Relaxed structures: Pnnm FeSe2(101) on I-4 Cu2ZnGeTe4(100)

2 cells of FeSe2(101) on 1 of Cu2ZnGeTe4(100), with [10-1] along [010]; the film is strained by +3.8% and +0.6% in the plane and −0.6% along its normal. The learned potential PET-MAD placed the film on the substrate, for up to three pairs of terminations. DFT then relaxed up to 6 Å on each side of the interface, with the rest of the substrate held and the rest of the film rigid, and the same atoms of each slab alone.

The interface (16 Cu, 32 Fe, 8 Ge, 64 Se, 32 Te and 8 Zn atoms), relaxed in r2SCAN+rVV10:
160
Lattice="5.9938 0 0 0 11.93 0 0 0 60.48" pbc="T T F"
Te 0.993 11.089 6.934
Te 4.999 1.145 7.139
Ge 0.539 3.12 8.362
Zn 2.905 0.108 8.588
Cu 0.443 9.621 8.855
Cu 3.014 5.899 9.368
Te 4.635 4.226 10.006
Te 1.389 7.577 10.006
Te 4.413 10.474 10.088
Te 1.523 1.527 10.254
Cu 3.034 3.007 11.644
Zn 5.919 5.911 11.566
Ge 2.985 8.943 11.636
Cu 5.96 11.893 11.559
Te 4.501 1.475 13.037
Te 1.565 4.49 13.109
Te 1.432 10.455 13.097
Te 4.489 7.44 13.17
Zn 2.997 0 14.602
Ge 0 2.983 14.602
Cu 2.997 5.965 14.602
Cu 0 8.947 14.602
Te 1.504 7.44 16.034
Te 4.429 4.49 16.094
Te 4.562 10.455 16.106
Te 1.493 1.475 16.167
Cu 0 0 17.599
Cu 2.997 2.983 17.599
Zn 0 5.965 17.599
Ge 2.997 8.947 17.599
Te 4.501 1.475 19.031
Te 1.565 4.49 19.103
Te 1.432 10.455 19.091
Te 4.489 7.44 19.163
Zn 2.997 0 20.596
Ge 0 2.983 20.596
Cu 2.997 5.965 20.596
Cu 0 8.947 20.596
Te 1.504 7.44 22.028
Te 4.429 4.49 22.088
Te 4.562 10.455 22.1
Te 1.493 1.475 22.16
Cu 0 0 23.592
Cu 2.997 2.983 23.592
Zn 0 5.965 23.592
Ge 2.997 8.947 23.592
Te 4.501 1.475 25.024
Te 1.565 4.49 25.097
Te 1.432 10.455 25.085
Te 4.489 7.44 25.157
Ge 0.054 2.925 26.547
Cu 3.005 5.97 26.577
Zn 3.037 0.016 26.664
Cu 5.851 9.041 26.657
Te 1.502 7.513 27.911
Te 4.535 4.495 27.975
Te 1.263 1.285 28.198
Te 4.483 10.513 28.325
Cu 2.851 3.001 28.967
Zn 0.086 5.991 29.502
Ge 2.476 9.243 29.703
Cu 0.242 9.973 30.599
Te 1.763 4.389 30.726
Te 4.654 7.912 30.741
Se 5.2 11.154 32.539
Se 2.186 0.571 32.555
Se 5.045 5.112 32.583
Se 2.09 6.555 32.6
Fe 1.239 4.394 33.209
Fe 4.264 7.282 33.176
Fe 1.291 10.399 33.215
Fe 4.269 1.295 33.257
Se 0.481 2.163 33.627
Se 3.465 9.525 33.645
Se 3.46 3.559 33.747
Se 0.443 8.152 33.738
Se 4.244 0.574 35.384
Se 1.226 5.129 35.397
Se 4.222 6.554 35.392
Se 1.249 11.115 35.372
Fe 3.402 10.326 35.948
Fe 0.392 1.37 35.95
Fe 3.391 4.348 35.993
Fe 0.403 7.345 35.978
Se 2.57 2.156 36.565
Se 5.573 3.569 36.566
Se 2.589 8.119 36.559
Se 5.579 9.543 36.561
Se 0.368 0.599 38.204
Se 3.367 5.133 38.208
Se 0.368 6.564 38.204
Se 3.367 11.098 38.208
Fe 2.548 1.374 38.805
Fe 5.548 4.356 38.806
Fe 2.548 7.339 38.805
Fe 5.548 10.322 38.806
Se 4.731 2.147 39.403
Se 1.734 3.577 39.405
Se 4.731 8.112 39.403
Se 1.734 9.542 39.405
Se 2.521 0.599 41.046
Se 5.52 5.133 41.049
Se 2.521 6.564 41.046
Se 5.52 11.098 41.049
Fe 4.701 1.374 41.646
Fe 1.708 4.356 41.647
Fe 4.701 7.339 41.646
Fe 1.708 10.322 41.647
Se 0.89 2.147 42.244
Se 3.886 3.577 42.247
Se 0.89 8.112 42.244
Se 3.886 9.542 42.247
Se 4.674 0.599 43.887
Se 1.679 5.133 43.891
Se 4.674 6.564 43.887
Se 1.679 11.098 43.891
Fe 0.86 1.374 44.488
Fe 3.861 4.356 44.489
Fe 0.86 7.339 44.488
Fe 3.861 10.322 44.489
Se 3.043 2.147 45.086
Se 0.046 3.577 45.088
Se 3.043 8.112 45.086
Se 0.046 9.542 45.088
Se 0.833 0.599 46.729
Se 3.832 5.133 46.732
Se 0.833 6.564 46.729
Se 3.832 11.098 46.732
Fe 3.013 1.374 47.329
Fe 0.02 4.356 47.33
Fe 3.013 7.339 47.329
Fe 0.02 10.322 47.33
Se 5.196 2.147 47.927
Se 2.199 3.577 47.93
Se 5.196 8.112 47.927
Se 2.199 9.542 47.93
Se 3 0.582 49.566
Se 0.005 5.143 49.568
Se 3 6.547 49.566
Se 0.005 11.108 49.568
Fe 5.18 1.369 50.171
Fe 2.186 4.353 50.171
Fe 5.18 7.334 50.171
Fe 2.186 10.318 50.171
Se 1.348 2.16 50.709
Se 4.346 3.563 50.709
Se 1.348 8.125 50.709
Se 4.346 9.528 50.709
Se 5.051 0.579 52.481
Se 2.055 5.142 52.484
Se 5.051 6.544 52.481
Se 2.055 11.107 52.484
Fe 1.275 1.475 52.834
Fe 4.275 4.247 52.833
Fe 1.275 7.44 52.834
Fe 4.275 10.213 52.833
Se 3.406 2.171 53.529
Se 0.41 3.55 53.529
Se 3.406 8.136 53.529
Se 0.41 9.514 53.529

The strained slab of Pnnm FeSe2(101) alone (32 Fe and 64 Se atoms), relaxed in r2SCAN+rVV10:
96
Lattice="5.9938 0 0 0 11.93 0 0 0 34.56" pbc="T T F"
Se 2.243 0.587 6.826
Se 5.241 5.212 6.826
Se 2.243 6.551 6.826
Se 5.241 11.177 6.826
Fe 4.332 1.308 7.512
Fe 1.336 4.49 7.512
Fe 4.332 7.273 7.512
Fe 1.336 10.455 7.512
Se 0.552 2.204 7.853
Se 3.549 3.595 7.854
Se 0.552 8.169 7.853
Se 3.549 9.56 7.854
Se 4.271 0.614 9.626
Se 1.275 5.184 9.627
Se 4.271 6.579 9.627
Se 1.275 11.149 9.627
Fe 0.415 1.405 10.182
Fe 3.413 4.394 10.183
Fe 0.415 7.37 10.182
Fe 3.413 10.359 10.183
Se 2.599 2.196 10.774
Se 5.596 3.602 10.775
Se 2.599 8.161 10.774
Se 5.596 9.568 10.775
Se 0.394 0.632 12.416
Se 3.392 5.166 12.42
Se 0.394 6.597 12.416
Se 3.392 11.131 12.42
Fe 2.573 1.407 13.017
Fe 5.574 4.389 13.018
Fe 2.573 7.372 13.017
Fe 5.574 10.354 13.018
Se 4.756 2.18 13.615
Se 1.759 3.61 13.617
Se 4.756 8.145 13.615
Se 1.759 9.575 13.617
Se 2.546 0.632 15.258
Se 5.545 5.166 15.261
Se 2.546 6.597 15.258
Se 5.545 11.131 15.261
Fe 4.726 1.407 15.858
Fe 1.733 4.389 15.86
Fe 4.726 7.372 15.858
Fe 1.733 10.354 15.86
Se 0.916 2.18 16.456
Se 3.912 3.61 16.459
Se 0.916 8.145 16.456
Se 3.912 9.575 16.459
Se 4.699 0.632 18.099
Se 1.705 5.166 18.103
Se 4.699 6.597 18.099
Se 1.705 11.131 18.103
Fe 0.885 1.407 18.7
Fe 3.886 4.389 18.701
Fe 0.885 7.372 18.7
Fe 3.886 10.354 18.701
Se 3.068 2.18 19.298
Se 0.071 3.61 19.3
Se 3.068 8.145 19.298
Se 0.071 9.575 19.3
Se 0.859 0.632 20.941
Se 3.857 5.166 20.944
Se 0.859 6.597 20.941
Se 3.857 11.131 20.944
Fe 3.038 1.407 21.541
Fe 0.046 4.389 21.543
Fe 3.038 7.372 21.541
Fe 0.046 10.354 21.543
Se 5.221 2.18 22.139
Se 2.224 3.61 22.142
Se 5.221 8.145 22.139
Se 2.224 9.575 22.142
Se 3.026 0.615 23.778
Se 0.031 5.176 23.78
Se 3.026 6.58 23.778
Se 0.031 11.141 23.78
Fe 5.205 1.402 24.383
Fe 2.211 4.386 24.383
Fe 5.205 7.367 24.383
Fe 2.211 10.351 24.383
Se 1.374 2.193 24.922
Se 4.372 3.596 24.921
Se 1.374 8.158 24.922
Se 4.372 9.561 24.921
Se 5.076 0.612 26.694
Se 2.081 5.175 26.696
Se 5.076 6.577 26.694
Se 2.081 11.14 26.696
Fe 1.301 1.508 27.046
Fe 4.301 4.28 27.045
Fe 1.301 7.473 27.046
Fe 4.301 10.245 27.045
Se 3.432 2.204 27.741
Se 0.435 3.583 27.741
Se 3.432 8.169 27.741
Se 0.435 9.547 27.741

The interface (16 Cu, 32 Fe, 8 Ge, 64 Se, 32 Te and 8 Zn atoms), relaxed in r2SCAN+rVV10:
160
Lattice="5.9938 0 0 0 11.93 0 0 0 60.48" pbc="T T F"
Te 4.768 1.416 6.81
Te 1.257 4.609 6.773
Ge 0.028 3.064 8.343
Zn 3.227 0.761 8.631
Cu 2.703 5.321 8.594
Cu 0.016 8.982 9.535
Te 1.702 7.307 9.915
Te 4.49 4.423 10.042
Te 4.277 10.586 9.979
Te 1.372 1.569 10.123
Cu 2.991 2.973 11.531
Zn 0.014 5.985 11.501
Cu 5.935 11.85 11.486
Ge 2.981 8.937 11.563
Te 4.501 1.475 12.965
Te 1.565 4.49 13.037
Te 1.432 10.455 13.025
Te 4.489 7.44 13.097
Zn 2.997 0 14.529
Ge 0 2.983 14.529
Cu 2.997 5.965 14.529
Cu 0 8.947 14.529
Te 4.429 4.49 16.022
Te 1.504 7.44 15.962
Te 4.562 10.455 16.034
Te 1.493 1.475 16.094
Cu 0 0 17.526
Cu 2.997 2.983 17.526
Zn 0 5.965 17.526
Ge 2.997 8.947 17.526
Te 4.501 1.475 18.958
Te 1.565 4.49 19.031
Te 1.432 10.455 19.019
Te 4.489 7.44 19.091
Zn 2.997 0 20.523
Ge 0 2.983 20.523
Cu 2.997 5.965 20.523
Cu 0 8.947 20.523
Te 4.429 4.49 22.016
Te 1.504 7.44 21.955
Te 4.562 10.455 22.028
Te 1.493 1.475 22.088
Cu 0 0 23.52
Cu 2.997 2.983 23.52
Zn 0 5.965 23.52
Ge 2.997 8.947 23.52
Te 4.501 1.475 24.952
Te 1.565 4.49 25.024
Te 1.432 10.455 25.013
Te 4.489 7.44 25.085
Zn 2.901 0.118 26.491
Ge 5.905 3.057 26.513
Cu 0.004 8.945 26.509
Cu 3.086 5.846 26.605
Cu 2.731 3.729 27.924
Te 1.551 7.466 27.912
Te 4.624 10.648 27.868
Te 1.468 1.625 28.121
Te 4.903 4.798 28.164
Ge 3.13 9.083 29.286
Cu 0.302 11.713 29.384
Zn 0.713 7.339 30.42
Te 4.138 7.19 30.724
Te 1.232 9.938 30.871
Se 3.942 11.151 32.711
Se 0.86 0.625 32.783
Se 3.845 5.035 32.82
Se 0.885 6.46 32.757
Fe 4.688 7.241 33.329
Fe 1.757 10.387 33.315
Fe 4.762 1.276 33.49
Fe 1.752 4.389 33.478
Se 5.529 9.532 33.85
Se 2.544 2.147 33.866
Se 5.543 3.513 33.879
Se 2.554 8.12 33.87
Se 4.784 6.546 35.548
Se 1.791 11.073 35.548
Se 4.781 0.549 35.597
Se 1.782 5.128 35.598
Fe 2.611 7.321 36.14
Fe 5.615 10.296 36.148
Fe 2.638 1.345 36.152
Fe 5.636 4.335 36.154
Se 0.432 8.098 36.736
Se 3.429 9.521 36.738
Se 0.457 2.132 36.752
Se 3.455 3.546 36.75
Se 2.655 0.574 38.385
Se 5.65 5.108 38.389
Se 2.655 6.539 38.385
Se 5.65 11.073 38.389
Fe 0.475 1.349 38.986
Fe 3.468 4.331 38.987
Fe 0.475 7.314 38.986
Fe 3.468 10.296 38.987
Se 4.286 2.122 39.584
Se 1.289 3.552 39.586
Se 4.286 8.087 39.584
Se 1.289 9.517 39.586
Se 0.502 0.574 41.227
Se 3.497 5.108 41.23
Se 0.502 6.539 41.227
Se 3.497 11.073 41.23
Fe 4.316 1.349 41.827
Fe 1.315 4.331 41.828
Fe 4.316 7.314 41.827
Fe 1.315 10.296 41.828
Se 2.133 2.122 42.425
Se 5.13 3.552 42.428
Se 2.133 8.087 42.425
Se 5.13 9.517 42.428
Se 4.343 0.574 44.068
Se 1.344 5.108 44.072
Se 4.343 6.539 44.068
Se 1.344 11.073 44.072
Fe 2.163 1.349 44.669
Fe 5.156 4.331 44.67
Fe 2.163 7.314 44.669
Fe 5.156 10.296 44.67
Se 5.974 2.122 45.267
Se 2.977 3.552 45.269
Se 5.974 8.087 45.267
Se 2.977 9.517 45.269
Se 2.19 0.574 46.91
Se 5.185 5.108 46.913
Se 2.19 6.539 46.91
Se 5.185 11.073 46.913
Fe 0.01 1.349 47.51
Fe 3.003 4.331 47.511
Fe 0.01 7.314 47.51
Fe 3.003 10.296 47.511
Se 3.821 2.122 48.108
Se 0.824 3.552 48.111
Se 3.821 8.087 48.108
Se 0.824 9.517 48.111
Se 0.022 0.557 49.747
Se 3.018 5.118 49.749
Se 0.022 6.522 49.747
Se 3.018 11.083 49.749
Fe 3.837 1.344 50.352
Fe 0.837 4.328 50.352
Fe 3.837 7.309 50.352
Fe 0.837 10.293 50.352
Se 1.675 2.135 50.89
Se 4.67 3.538 50.89
Se 1.675 8.1 50.89
Se 4.67 9.503 50.89
Se 3.966 0.554 52.662
Se 0.967 5.117 52.665
Se 3.966 6.519 52.662
Se 0.967 11.082 52.665
Fe 1.748 1.45 53.015
Fe 4.741 4.222 53.014
Fe 1.748 7.415 53.015
Fe 4.741 10.187 53.014
Se 5.611 2.146 53.709
Se 2.613 3.524 53.71
Se 5.611 8.111 53.709
Se 2.613 9.489 53.71
